Relaxed crystal structures

FePO4 (P3121), relaxed in r2SCAN:
{"group": "P3_121", "cell": {"a": 5.051, "c": 11.282}, "sites": [["Fe", "3a", 0.4573, 0, "1/3"], ["P", "3b", 0.4559, 0, "5/6"], ["O", "6c", 0.4167, 0.3182, 0.3959], ["O", "6c", 0.4102, 0.2642, 0.8743]]}

Ba2Cu(PO4)2 (C2/m), relaxed in r2SCAN:
{"group": "C2/m", "cell": {"a": 12.201, "b": 5.143, "c": 6.896, "beta": 105.63}, "sites": [["Cu", "2a", 0, 0, 0], ["Ba", "4i", 0.3262, 0, 0.2853], ["P", "4i", 0.1327, 0.5, 0.2015], ["O", "8j", 0.1216, 0.2559, 0.0626], ["O", "4i", 0.2545, 0.5, 0.3418], ["O", "4i", 0.0462, 0.5, 0.3233]]}

Ba2Ag(PO4)2 (C2/m), relaxed in r2SCAN:
{"group": "C2/m", "cell": {"a": 12.29, "b": 5.302, "c": 6.878, "beta": 104.56}, "sites": [["Ag", "2a", 0, 0, 0], ["Ba", "4i", 0.328, 0, 0.2877], ["P", "4i", 0.1411, 0.5, 0.2064], ["O", "8j", 0.1348, 0.2649, 0.0669], ["O", "4i", 0.258, 0.5, 0.3543], ["O", "4i", 0.0486, 0.5, 0.317]]}

Ba2Cu(PO4)2 (C2/m), relaxed in HSE06:
{"group": "C2/m", "cell": {"a": 12.185, "b": 5.146, "c": 6.929, "beta": 105.55}, "sites": [["Cu", "2a", 0, 0, 0], ["Ba", "4i", 0.3265, 0, 0.2861], ["P", "4i", 0.1331, 0.5, 0.2022], ["O", "8j", 0.1215, 0.2567, 0.0646], ["O", "4i", 0.2548, 0.5, 0.3412], ["O", "4i", 0.0469, 0.5, 0.3244]]}

ReP2O7 (Pa-3), relaxed in r2SCAN:
{"group": "Pa-3", "cell": {"a": 8.209}, "sites": [["Re", "4a", 0, 0, 0], ["P", "8c", 0.3888, 0.3888, 0.3888], ["O", "4b", 0.5, 0.5, 0.5], ["O", "24d", 0.4475, 0.2158, 0.404]]}

CoPO4 (P3121), relaxed in r2SCAN:
{"group": "P3_121", "cell": {"a": 5.052, "c": 10.962}, "sites": [["Co", "3a", 0.4574, 0, "1/3"], ["P", "3b", 0.4702, 0, "5/6"], ["O", "6c", 0.3963, 0.308, 0.3913], ["O", "6c", 0.4302, 0.2696, 0.8719]]}

Sr2Ag(PO4)2 (C2/m), relaxed in r2SCAN:
{"group": "C2/m", "cell": {"a": 11.746, "b": 5.24, "c": 6.52, "beta": 105.83}, "sites": [["Ag", "2a", 0, 0, 0], ["Sr", "4i", 0.33, 0, 0.2847], ["P", "4i", 0.1491, 0.5, 0.2154], ["O", "8j", 0.1424, 0.2636, 0.0667], ["O", "4i", 0.2714, 0.5, 0.3773], ["O", "4i", 0.0502, 0.5, 0.3245]]}

Ba2Au(PO4)2 (C2/m), relaxed in r2SCAN:
{"group": "C2/m", "cell": {"a": 12.332, "b": 5.284, "c": 6.89, "beta": 104.23}, "sites": [["Au", "2a", 0, 0, 0], ["Ba", "4i", 0.3294, 0, 0.2883], ["P", "4i", 0.1414, 0.5, 0.2079], ["O", "8j", 0.1359, 0.2642, 0.0679], ["O", "4i", 0.2575, 0.5, 0.3546], ["O", "4i", 0.0487, 0.5, 0.3172]]}

Na3Fe2(PO4)3 (C2/c), relaxed in r2SCAN:
{"group": "C2/c", "cell": {"a": 15.149, "b": 8.781, "c": 8.81, "beta": 125.75}, "sites": [["Na", "4c", 0.25, 0.25, 0], ["Na", "8f", 0.3213, 0.431, 0.7591], ["Fe", "8f", 0.8975, 0.7442, 0.4427], ["P", "4e", 0, 0.0447, 0.75], ["P", "8f", 0.1494, 0.598, 0.7629], ["O", "8f", 0.9272, 0.9443, 0.5749], ["O", "8f", 0.0409, 0.6669, 0.6035], ["O", "8f", 0.8313, 0.6324, 0.5493], ["O", "8f", 0.9213, 0.8583, 0.2653], ["O", "8f", 0.8424, 0.5749, 0.251], ["O", "8f", 0.7374, 0.8259, 0.2506]]}

Na3Cu2(PO4)3 (C2/c), relaxed in r2SCAN:
{"group": "C2/c", "cell": {"a": 14.979, "b": 8.647, "c": 8.736, "beta": 125.55}, "sites": [["Na", "4c", 0.25, 0.25, 0], ["Na", "8f", 0.3202, 0.4307, 0.7601], ["Cu", "8f", 0.8957, 0.7471, 0.4433], ["P", "4e", 0, 0.0427, 0.75], ["P", "8f", 0.1462, 0.6014, 0.7586], ["O", "8f", 0.9182, 0.9444, 0.5745], ["O", "8f", 0.0464, 0.6885, 0.5997], ["O", "8f", 0.8347, 0.6249, 0.55], ["O", "8f", 0.9213, 0.8607, 0.2698], ["O", "8f", 0.8497, 0.5748, 0.2588], ["O", "8f", 0.74, 0.8247, 0.2542]]}

LaAg3(PO4)3 (Fm-3c), relaxed in r2SCAN:
{"group": "Fm-3c", "cell": {"a": 12.928}, "sites": [["La", "8b", 0, 0, 0], ["Ag", "24d", 0, 0.25, 0.25], ["P", "24c", 0.25, 0, 0], ["O", "96i", 0, 0.1798, 0.0963]]}

NaAgPO4 (Pccm), relaxed in r2SCAN:
{"group": "Pccm", "cell": {"a": 4.073, "b": 5.367, "c": 9.619}, "sites": [["Na", "2h", 0.5, 0.5, 0.25], ["Ag", "2d", 0.5, 0, 0], ["P", "2e", 0, 0, 0.25], ["O", "8r", 0.2057, 0.1756, 0.3428]]}

KAgPO4 (Pccm), relaxed in r2SCAN:
{"group": "Pccm", "cell": {"a": 4.147, "b": 6.171, "c": 9.523}, "sites": [["K", "2h", 0.5, 0.5, 0.25], ["Ag", "2d", 0.5, 0, 0], ["P", "2e", 0, 0, 0.25], ["O", "8r", 0.2024, 0.1527, 0.3437]]}

RbAgPO4 (Pccm), relaxed in r2SCAN:
{"group": "Pccm", "cell": {"a": 4.179, "b": 6.489, "c": 9.491}, "sites": [["Rb", "2h", 0.5, 0.5, 0.25], ["Ag", "2d", 0.5, 0, 0], ["P", "2e", 0, 0, 0.25], ["O", "8r", 0.2015, 0.145, 0.3439]]}

RbAgPO4 (P2/c), relaxed in r2SCAN:
{"group": "P2/c", "cell": {"a": 6.416, "b": 4.164, "c": 9.427, "beta": 104.87}, "sites": [["Rb", "2e", 0, 0.2881, 0.25], ["Ag", "2b", 0.5, 0.5, 0], ["P", "2f", 0.5, 0.974, 0.25], ["O", "4g", 0.3385, 0.2295, 0.809], ["O", "4g", 0.3568, 0.1751, 0.1246]]}

CsAgPO4 (Cmme), relaxed in r2SCAN:
{"group": "Cmme", "cell": {"a": 9.23, "b": 12.469, "c": 4.263}, "sites": [["Cs", "4g", 0, 0.25, 0.3009], ["Ag", "4c", 0, 0, 0], ["P", "4b", 0.25, 0, 0.5], ["O", "16o", 0.1556, 0.0761, 0.7005]]}

NaAgPO4 (Pccm), relaxed in r2SCAN:
{"group": "Pccm", "cell": {"a": 4.361, "b": 5.194, "c": 9.091}, "sites": [["Na", "2c", 0, 0.5, 0], ["Ag", "2d", 0.5, 0, 0], ["P", "2e", 0, 0, 0.25], ["O", "8r", 0.1973, 0.1809, 0.3459]]}

AgZn2(PO4)2 (Pmna), relaxed in r2SCAN:
{"group": "Pmna", "cell": {"a": 9.8, "b": 4.36, "c": 8.153}, "sites": [["Ag", "2a", 0, 0, 0], ["Zn", "4f", 0.2846, 0.5, 0], ["P", "4g", 0.25, 0.9878, 0.25], ["O", "8i", 0.1649, 0.2104, 0.1381], ["O", "8i", 0.3497, 0.7943, 0.1515]]}

SmAg3(PO4)3 (Fm-3c), relaxed in r2SCAN:
{"group": "Fm-3c", "cell": {"a": 12.798}, "sites": [["Sm", "8b", 0, 0, 0], ["Ag", "24d", 0, 0.25, 0.25], ["P", "24c", 0.25, 0, 0], ["O", "96i", 0, 0.1779, 0.0962]]}

AcAg3(PO4)3 (Fm-3c), relaxed in r2SCAN:
{"group": "Fm-3c", "cell": {"a": 13.063}, "sites": [["Ac", "8b", 0, 0, 0], ["Ag", "24d", 0, 0.25, 0.25], ["P", "24c", 0.25, 0, 0], ["O", "96i", 0, 0.1816, 0.0963]]}

CsAgPO4 (Cmme), relaxed in HSE06:
{"group": "Cmme", "cell": {"a": 9.23, "b": 12.73, "c": 4.29}, "sites": [["Cs", "4g", 0, 0.25, 0.3459], ["Ag", "4c", 0, 0, 0], ["P", "4b", 0.25, 0, 0.5], ["O", "16o", 0.1551, 0.0734, 0.7007]]}

Ba2Ag(PO4)2 (C2/m), relaxed in HSE06:
{"group": "C2/m", "cell": {"a": 12.282, "b": 5.303, "c": 6.902, "beta": 104.54}, "sites": [["Ag", "2a", 0, 0, 0], ["Ba", "4i", 0.3279, 0, 0.2874], ["P", "4i", 0.1404, 0.5, 0.2075], ["O", "8j", 0.1334, 0.2651, 0.069], ["O", "4i", 0.2576, 0.5, 0.353], ["O", "4i", 0.049, 0.5, 0.3198]]}
